Relaxed structures: P6/mmm TaB2(10-11) on P63/mmc InGaO3(0001)

6 cells of TaB2(10-11) on 8 of InGaO3(0001), with [4-51-3] along [41-50]; the film is strained by +0.1% and −2.9% in the plane and +0.4% along its normal. The learned potential PET-MAD placed the film on the substrate, for up to three pairs of terminations. DFT then relaxed up to 6 Å on each side of the interface, with the rest of the substrate held and the rest of the film rigid, and the same atoms of each slab alone.

The interface (72 B, 24 Ga, 24 In, 72 O and 36 Ta atoms), relaxed in r2SCAN+rVV10:
228
Lattice="-8.3038 2.8765 0 -1.6608 -8.6296 0 0 0 44.8" pbc="T T F"
O -7.039 -5.986 6.621
O -8.7 -3.109 6.621
O -2.057 -3.109 6.621
O -3.718 -0.233 6.621
Ga -7.931 -4.582 7.322
Ga -1.288 -4.582 7.322
Ga -2.949 -1.706 7.322
Ga -4.609 1.171 7.322
O -8.26 -4.769 9.103
O -1.617 -4.769 9.103
O -3.278 -1.892 9.103
O -4.939 0.985 9.103
O -3.363 -7.694 9.185
O -5.024 -4.818 9.185
O -6.685 -1.941 9.185
O -8.346 0.936 9.185
In -3.364 -5.777 10.141
In -5.025 -2.9 10.141
In -6.685 -0.024 10.141
In -0.043 -0.024 10.141
In -6.613 -5.735 10.297
In -8.273 -2.858 10.297
In -1.631 -2.858 10.297
In -3.291 0.018 10.297
O -1.651 -6.705 11.228
O -3.311 -3.828 11.228
O -4.972 -0.952 11.228
O -6.633 1.925 11.228
O -4.993 -6.716 11.305
O -6.654 -3.84 11.305
O -8.315 -0.963 11.305
O -1.672 -0.963 11.305
Ga -4.982 -6.712 13.222
Ga -1.661 -6.712 13.222
O -6.643 -5.753 13.222
O -3.322 -5.753 13.222
Ga -6.643 -3.835 13.222
Ga -3.322 -3.835 13.222
O -8.304 -2.877 13.222
O -4.982 -2.877 13.222
O -1.661 -2.877 13.222
Ga -8.304 -0.959 13.222
Ga -4.982 -0.959 13.222
Ga -1.661 -0.959 13.222
O -6.643 0 13.222
O -3.321 0 13.222
O 0 0 13.222
Ga -6.643 1.918 13.222
O -4.982 -6.712 15.177
O -1.661 -6.712 15.177
O -6.643 -3.835 15.177
O -3.322 -3.835 15.177
O -8.304 -0.959 15.177
O -4.982 -0.959 15.177
O -1.661 -0.959 15.177
O -6.643 1.918 15.177
In -6.643 -5.753 16.229
In -3.322 -5.753 16.229
In -8.304 -2.877 16.229
In -4.982 -2.877 16.229
In -1.661 -2.877 16.229
In -6.643 0 16.229
In -3.321 0 16.229
In 0 0 16.229
O -3.321 -7.671 17.28
O -8.304 -4.794 17.28
O -4.982 -4.794 17.28
O -1.661 -4.794 17.28
O -6.643 -1.918 17.28
O -3.321 -1.918 17.28
O -8.304 0.959 17.28
O -4.982 0.959 17.28
Ga -3.321 -7.671 19.235
O -6.643 -5.753 19.235
O -3.322 -5.753 19.235
Ga -8.304 -4.794 19.235
Ga -4.982 -4.794 19.235
Ga -1.661 -4.794 19.235
O -8.304 -2.877 19.235
O -4.982 -2.877 19.235
O -1.661 -2.877 19.235
Ga -6.643 -1.918 19.235
Ga -3.321 -1.918 19.235
O -6.643 0 19.235
O -3.321 0 19.235
O 0 0 19.235
Ga -8.304 0.959 19.235
Ga -4.982 0.959 19.235
O -3.302 -7.689 21.15
O -5.011 -4.756 21.112
O -1.656 -4.757 21.185
O -6.616 -1.993 21.226
O -3.323 -1.952 21.229
O -5.007 0.9 21.2
O -8.296 0.969 21.191
O -8.326 -4.746 21.261
In -3.32 -5.758 21.994
In -6.66 -5.761 22.137
In -4.952 -2.886 22.229
In -6.699 -0.048 22.213
In -8.332 -2.847 22.291
In -3.292 0.025 22.261
In -0.06 -0.046 22.298
In -1.655 -2.866 22.451
O -4.989 -6.563 23.174
O -1.722 -6.704 23.327
O -8.284 -1.013 23.258
O -1.72 -0.921 23.279
O -6.627 1.927 23.316
O -3.435 -4.031 23.376
O -4.95 -0.914 23.399
O -6.246 -4.098 23.537
Ga -4.772 -4.954 24.436
Ga -6.559 1.539 25.135
Ga -1.969 -6.425 25.161
Ga -4.723 -0.692 25.228
O -3.859 -6.244 25.441
O -8.316 0.999 25.405
O -6.406 -1.516 25.856
O -4.686 -3.627 26.094
B -6.684 -0.68 27.018
B -3.699 -0.218 27.013
B -7.529 -4.904 27.141
B -2.28 -8.253 27.223
B -4.477 -4.516 27.204
B -1.486 -4.001 27.191
Ta -8.551 0.892 27.27
Ta -4.107 -6.764 27.503
Ta -6.297 -2.93 27.467
B -2.041 -0.475 27.498
B -8.969 -5.755 27.629
Ta -9.352 -3.44 27.581
Ta -3.263 -2.475 27.608
Ta -5.505 1.37 27.564
B -5.944 -5.284 27.734
B -2.869 -4.796 27.791
B -8.172 -1.405 27.766
B -5.066 -0.902 27.923
B -5.734 -6.357 29.213
B -2.711 -5.88 29.226
B -7.965 -2.501 29.238
B -4.914 -2.045 29.244
B -1.854 -1.541 29.208
B -7.143 1.785 29.191
Ta -2.322 -8.172 29.62
Ta -7.578 -4.831 29.59
Ta -4.531 -4.35 29.629
Ta -1.469 -3.862 29.61
Ta -6.744 -0.513 29.614
Ta -3.683 -0.044 29.59
B -4.136 -6.666 29.933
B -9.388 -3.313 29.926
B -6.359 -2.833 29.889
B -3.287 -2.348 29.937
B -8.566 1.012 29.888
B -5.524 1.5 29.942
B -3.937 -7.751 31.334
B -9.197 -4.408 31.325
B -6.161 -3.921 31.324
B -3.115 -3.445 31.325
B -8.37 -0.074 31.326
B -5.316 0.387 31.311
Ta -5.766 -6.232 31.691
Ta -2.709 -5.749 31.675
Ta -7.973 -2.398 31.695
Ta -4.932 -1.919 31.676
Ta -1.894 -1.438 31.689
Ta -7.137 1.922 31.675
B -2.33 -8.066 32.027
B -7.589 -4.71 32.027
B -4.544 -4.231 32.027
B -1.499 -3.751 32.027
B -6.758 -0.396 32.027
B -3.714 0.084 32.027
B -7.408 -5.779 33.417
B -4.363 -5.3 33.417
B -1.319 -4.821 33.417
B -6.578 -1.465 33.417
B -3.533 -0.985 33.417
B -0.488 -0.506 33.417
Ta -3.968 -7.611 33.764
Ta -9.227 -4.255 33.764
Ta -6.183 -3.776 33.764
Ta -3.138 -3.296 33.764
Ta -8.397 0.06 33.764
Ta -5.352 0.539 33.764
B -5.79 -6.086 34.108
B -2.746 -5.606 34.108
B -8.005 -2.25 34.108
B -4.96 -1.771 34.108
B -1.915 -1.291 34.108
B -7.174 2.064 34.108
B -5.601 -7.191 35.504
B -2.556 -6.711 35.504
B -7.815 -3.355 35.504
B -4.771 -2.876 35.504
B -1.726 -2.396 35.504
B -6.985 0.96 35.504
Ta -7.42 -5.669 35.828
Ta -4.376 -5.189 35.828
Ta -1.331 -4.71 35.828
Ta -6.59 -1.354 35.828
Ta -3.545 -0.875 35.828
Ta -0.501 -0.395 35.828
B -3.98 -7.523 36.18
B -9.24 -4.167 36.18
B -6.195 -3.688 36.18
B -3.15 -3.208 36.18
B -8.409 0.148 36.18
B -5.364 0.627 36.18
Ta -5.615 -7.082 37.816
Ta -2.571 -6.603 37.816
Ta -7.83 -3.247 37.816
Ta -4.785 -2.768 37.816
Ta -1.74 -2.288 37.816
Ta -6.999 1.068 37.816
B -9.061 -5.216 38.007
B -6.016 -4.737 38.007
B -2.972 -4.257 38.007
B -8.231 -0.901 38.007
B -5.186 -0.422 38.007
B -2.141 0.058 38.007
B -7.434 -5.61 38.249
B -4.389 -5.131 38.249
B -1.344 -4.651 38.249
B -6.603 -1.295 38.249
B -3.558 -0.816 38.249
B -0.514 -0.337 38.249

The strained slab of P6/mmm TaB2(10-11) alone (72 B and 36 Ta atoms), relaxed in r2SCAN+rVV10:
108
Lattice="-8.3038 2.8765 0 -1.6608 -8.6296 0 0 0 25.6" pbc="T T F"
B -2.302 -8.248 7.245
B -7.561 -4.893 7.245
B -4.517 -4.413 7.245
B -1.472 -3.934 7.245
B -6.731 -0.578 7.245
B -3.687 -0.098 7.245
B -8.98 -5.742 7.489
B -5.935 -5.262 7.49
B -2.89 -4.783 7.493
B -8.15 -1.427 7.489
B -5.105 -0.947 7.488
B -2.06 -0.468 7.487
Ta -4.122 -6.759 7.687
Ta -9.381 -3.403 7.687
Ta -6.336 -2.924 7.687
Ta -3.292 -2.444 7.687
Ta -8.551 0.912 7.687
Ta -5.506 1.391 7.687
B -5.759 -6.339 9.328
B -2.714 -5.859 9.328
B -7.973 -2.503 9.328
B -4.928 -2.024 9.328
B -1.884 -1.545 9.328
B -7.143 1.811 9.328
Ta -2.32 -8.194 9.684
Ta -7.58 -4.838 9.684
Ta -4.535 -4.358 9.684
Ta -1.49 -3.879 9.684
Ta -6.749 -0.523 9.684
Ta -3.704 -0.044 9.684
B -4.138 -6.676 10.003
B -9.397 -3.32 10.003
B -6.353 -2.841 10.003
B -3.308 -2.361 10.003
B -8.567 0.995 10.003
B -5.522 1.474 10.003
B -3.948 -7.787 11.395
B -9.207 -4.431 11.395
B -6.162 -3.951 11.395
B -3.118 -3.472 11.395
B -8.377 -0.116 11.395
B -5.332 0.364 11.395
Ta -5.768 -6.26 11.764
Ta -2.723 -5.78 11.764
Ta -7.982 -2.424 11.764
Ta -4.937 -1.945 11.764
Ta -1.893 -1.466 11.764
Ta -7.152 1.89 11.764
B -2.336 -8.093 12.106
B -7.595 -4.737 12.106
B -4.55 -4.257 12.106
B -1.505 -3.778 12.106
B -6.764 -0.422 12.106
B -3.72 0.057 12.106
B -7.414 -5.806 13.496
B -4.369 -5.327 13.496
B -1.325 -4.847 13.496
B -6.584 -1.491 13.496
B -3.539 -1.012 13.496
B -0.494 -0.532 13.496
Ta -3.974 -7.637 13.843
Ta -9.234 -4.282 13.843
Ta -6.189 -3.802 13.843
Ta -3.144 -3.323 13.843
Ta -8.403 0.033 13.843
Ta -5.359 0.513 13.843
B -5.796 -6.112 14.188
B -2.752 -5.633 14.188
B -8.011 -2.277 14.188
B -4.966 -1.797 14.188
B -1.921 -1.318 14.188
B -7.181 2.038 14.188
B -5.607 -7.217 15.583
B -2.562 -6.738 15.583
B -7.821 -3.382 15.583
B -4.777 -2.902 15.583
B -1.732 -2.423 15.583
B -6.991 0.933 15.583
Ta -7.427 -5.695 15.907
Ta -4.382 -5.216 15.907
Ta -1.337 -4.737 15.907
Ta -6.596 -1.381 15.907
Ta -3.551 -0.901 15.907
Ta -0.507 -0.422 15.907
B -3.987 -7.55 16.259
B -9.246 -4.194 16.259
B -6.201 -3.714 16.259
B -3.156 -3.235 16.259
B -8.415 0.121 16.259
B -5.371 0.601 16.259
Ta -5.621 -7.109 17.895
Ta -2.577 -6.63 17.895
Ta -7.836 -3.274 17.895
Ta -4.791 -2.794 17.895
Ta -1.746 -2.315 17.895
Ta -7.005 1.041 17.895
B -9.067 -5.242 18.086
B -6.022 -4.763 18.086
B -2.978 -4.284 18.086
B -8.237 -0.928 18.086
B -5.192 -0.448 18.086
B -2.147 0.031 18.086
B -7.44 -5.637 18.329
B -4.395 -5.157 18.329
B -1.35 -4.678 18.329
B -6.609 -1.322 18.329
B -3.565 -0.843 18.329
B -0.52 -0.363 18.329
